Relaxed structures: P21/m Nb2Se3(10-1) on P4/mcc NbTe4(100)

4 cells of Nb2Se3(10-1) on 3 of NbTe4(100), with [010] along [001]; the film is strained by −0.2% and −1.4% in the plane and +0.8% along its normal. The learned potential PET-MAD placed the film on the substrate, for up to three pairs of terminations. DFT then relaxed up to 6 Å on each side of the interface, with the rest of the substrate held and the rest of the film rigid, and the same atoms of each slab alone.

The interface (44 Nb, 48 Se and 48 Te atoms), relaxed in r2SCAN+rVV10:
140
Lattice="0 6.8945 0 -19.6489 0 0 0 0 36" pbc="T T F"
Te -19.015 3.455 6.532
Te -12.465 3.455 6.532
Te -5.915 3.455 6.532
Te -13.739 6.892 6.532
Te -7.19 6.892 6.532
Te -0.64 6.892 6.532
Te -17.587 -0.001 7.615
Te -11.037 -0.001 7.615
Te -4.488 -0.001 7.615
Te -15.165 3.453 7.614
Te -8.615 3.453 7.614
Te -2.065 3.453 7.614
Nb -13.1 1.731 8.743
Nb -6.55 1.731 8.743
Nb -0.001 1.731 8.743
Nb -13.101 5.178 8.745
Nb -6.551 5.178 8.745
Nb -0.001 5.178 8.745
Te -15.247 0.003 9.611
Te -8.698 0.003 9.611
Te -2.148 0.003 9.611
Te -17.501 3.452 9.607
Te -10.951 3.452 9.607
Te -4.401 3.452 9.607
Te -18.619 0.003 10.851
Te -12.069 0.003 10.851
Te -5.519 0.003 10.851
Te -14.132 3.447 10.851
Te -7.583 3.447 10.851
Te -1.033 3.447 10.851
Te -7.61 0.003 12.873
Te -18.598 3.446 12.915
Te -0.909 0 12.99
Te -5.641 3.449 12.981
Te -14 0.005 13.114
Te -12.224 3.453 13.101
Te -8.893 3.45 14.073
Te -17.315 0 14.173
Te -11.016 0.004 14.278
Te -15.174 3.452 14.341
Te -4.505 0.002 14.411
Te -2.094 3.447 14.385
Nb -6.738 1.752 15.026
Nb -6.738 5.147 15.026
Nb -19.507 1.688 15.058
Nb -19.508 5.204 15.057
Nb -13.079 1.723 15.304
Nb -13.079 5.183 15.304
Te -8.8 0.003 16.105
Te -17.452 3.447 16.145
Te -10.956 3.453 16.195
Te -15.187 0.005 16.296
Te -4.816 3.45 16.329
Te -1.839 6.893 16.312
Te -5.679 0.003 17.013
Te -0.996 3.445 16.985
Te -7.507 3.45 17.153
Te -18.868 6.893 17.25
Te -12.366 0.006 17.523
Te -13.678 3.454 17.553
Se -7.38 0.013 19.885
Se -10.483 1.756 19.944
Se -17.238 3.464 19.934
Se -10.482 5.162 19.941
Se -0.689 5.184 20.036
Se -17.168 0.015 20.136
Se -0.681 1.734 20.052
Se -7.277 3.462 20.23
Se -14.271 1.732 20.423
Se -4.37 1.72 20.389
Se -14.28 5.185 20.427
Se -4.37 5.201 20.388
Nb -12.423 0.006 20.71
Nb -12.401 3.464 20.73
Nb -2.527 0.013 20.871
Nb -2.564 3.46 20.873
Nb -9.243 0.017 21.597
Nb -9.319 3.457 21.641
Nb -19.064 3.485 21.683
Nb -19.115 6.869 21.716
Nb -6.688 1.522 21.844
Nb -16.542 1.894 21.842
Nb -16.569 5.046 21.846
Nb -6.686 5.399 21.844
Nb -13.414 1.735 22.864
Nb -3.585 1.738 22.92
Nb -13.409 5.195 22.862
Nb -3.589 5.181 22.919
Se -11.542 0.018 23.128
Se -11.566 3.463 23.162
Se -1.728 0.01 23.273
Se -1.723 3.461 23.253
Se -8.655 1.728 23.42
Se -8.657 5.192 23.416
Se -18.475 1.739 23.455
Se -18.474 5.174 23.496
Se -15.36 0.017 23.596
Se -5.559 3.461 23.591
Se -5.522 0.014 23.684
Se -15.342 3.465 23.651
Se -13.247 1.738 25.903
Se -3.423 1.738 25.903
Se -13.247 5.185 25.903
Se -3.423 5.185 25.903
Se -10.17 0.016 26.066
Se -0.346 0.016 26.066
Se -10.17 3.463 26.066
Se -0.346 3.463 26.066
Se -17.103 1.739 26.282
Se -7.279 1.739 26.282
Se -17.103 5.187 26.282
Se -7.279 5.187 26.282
Nb -15.222 0.014 26.582
Nb -5.397 0.014 26.582
Nb -15.222 3.462 26.582
Nb -5.397 3.462 26.582
Nb -12.048 0.014 27.748
Nb -2.223 0.014 27.748
Nb -12.048 3.461 27.748
Nb -2.223 3.461 27.748
Nb -19.484 1.741 27.869
Nb -9.659 1.741 27.869
Nb -19.484 5.188 27.869
Nb -9.659 5.188 27.869
Nb -16.273 1.745 28.631
Nb -6.448 1.745 28.631
Nb -16.273 5.192 28.631
Nb -6.448 5.192 28.631
Se -14.448 0.018 29.106
Se -4.623 0.018 29.106
Se -14.448 3.465 29.106
Se -4.623 3.465 29.106
Se -18.11 0.016 29.473
Se -8.286 0.016 29.473
Se -18.11 3.463 29.473
Se -8.286 3.463 29.473
Se -11.514 1.74 29.597
Se -1.689 1.74 29.597
Se -11.514 5.188 29.597
Se -1.689 5.188 29.597

The strained slab of P21/m Nb2Se3(10-1) alone (32 Nb and 48 Se atoms), relaxed in r2SCAN+rVV10:
80
Lattice="0 6.8945 0 -19.6489 0 0 0 0 23.04" pbc="T T F"
Se -7.394 0.035 6.705
Se -10.562 1.749 6.744
Se -17.218 3.483 6.704
Se -0.737 5.197 6.746
Se -17.193 0.033 6.849
Se -0.725 1.754 6.762
Se -7.369 3.48 6.85
Se -10.55 5.201 6.763
Se -4.404 1.745 7.186
Se -14.22 1.763 7.181
Se -14.229 5.192 7.187
Se -4.394 5.21 7.18
Nb -2.549 0.036 7.645
Nb -12.374 3.483 7.645
Nb -2.575 3.471 7.65
Nb -12.4 0.025 7.65
Nb -9.255 0.058 8.419
Nb -9.329 3.421 8.441
Nb -19.078 3.5 8.419
Nb -19.153 6.872 8.441
Nb -6.762 1.665 8.589
Nb -16.552 1.872 8.581
Nb -16.586 5.114 8.589
Nb -6.725 5.32 8.581
Nb -13.429 1.745 9.697
Nb -3.594 1.762 9.694
Nb -13.418 5.209 9.695
Nb -3.604 5.193 9.696
Se -11.548 0.032 10.024
Se -1.736 0.026 10.034
Se -11.56 3.473 10.034
Se -1.724 3.479 10.023
Se -8.665 1.743 10.232
Se -18.49 1.751 10.176
Se -18.491 5.19 10.23
Se -8.666 5.198 10.173
Se -15.389 0.029 10.374
Se -5.554 0.031 10.404
Se -15.379 3.478 10.404
Se -5.565 3.477 10.373
Se -13.263 1.752 12.688
Se -3.438 1.752 12.688
Se -13.263 5.199 12.688
Se -3.438 5.199 12.688
Se -10.186 0.031 12.851
Se -0.361 0.031 12.851
Se -10.186 3.478 12.851
Se -0.361 3.478 12.851
Se -17.119 1.754 13.067
Se -7.294 1.754 13.067
Se -17.119 5.201 13.067
Se -7.294 5.201 13.067
Nb -15.237 0.029 13.367
Nb -5.413 0.029 13.367
Nb -15.237 3.476 13.367
Nb -5.413 3.476 13.367
Nb -12.063 0.028 14.533
Nb -2.239 0.028 14.533
Nb -12.063 3.475 14.533
Nb -2.239 3.475 14.533
Nb -19.499 1.756 14.655
Nb -9.675 1.756 14.655
Nb -19.499 5.203 14.655
Nb -9.675 5.203 14.655
Nb -16.288 1.759 15.417
Nb -6.464 1.759 15.417
Nb -16.288 5.207 15.417
Nb -6.464 5.207 15.417
Se -14.463 0.032 15.892
Se -4.639 0.032 15.892
Se -14.463 3.479 15.892
Se -4.639 3.479 15.892
Se -18.126 0.03 16.258
Se -8.302 0.03 16.258
Se -18.126 3.478 16.258
Se -8.302 3.478 16.258
Se -11.529 1.755 16.383
Se -1.705 1.755 16.383
Se -11.529 5.202 16.383
Se -1.705 5.202 16.383
